Relaxed crystal structures

CoMnF4 (Pm), relaxed in r2SCAN+U:
{"group": "Pm", "cell": {"a": 15.644, "b": 3.309, "c": 4.163, "beta": 104.56}, "sites": [["Co", "1a", 0, 0, 0], ["Co", "1b", 0.5058, 0.5, -0.0118], ["Co", "1b", 0.8339, 0.5, 0.3484], ["Mn", "1b", 0.1736, 0.5, 0.6593], ["Mn", "1a", 0.3322, 0, 0.3292], ["Mn", "1a", 0.6796, 0, 0.6483], ["F", "1a", 0.103, 0, 0.4042], ["F", "1b", 0.4028, 0.5, 0.5854], ["F", "1b", 0.6091, 0.5, 0.389], ["F", "1a", 0.9031, 0, 0.5784], ["F", "1b", 0.0625, 0.5, 0.8602], ["F", "1a", 0.4443, 0, 0.1324], ["F", "1a", 0.5681, 0, 0.8456], ["F", "1b", 0.9366, 0.5, 0.1344], ["F", "1b", 0.2377, 0.5, 0.2218], ["F", "1a", 0.2685, 0, 0.7676], ["F", "1a", 0.7475, 0, 0.2082], ["F", "1b", 0.7719, 0.5, 0.7446]]}
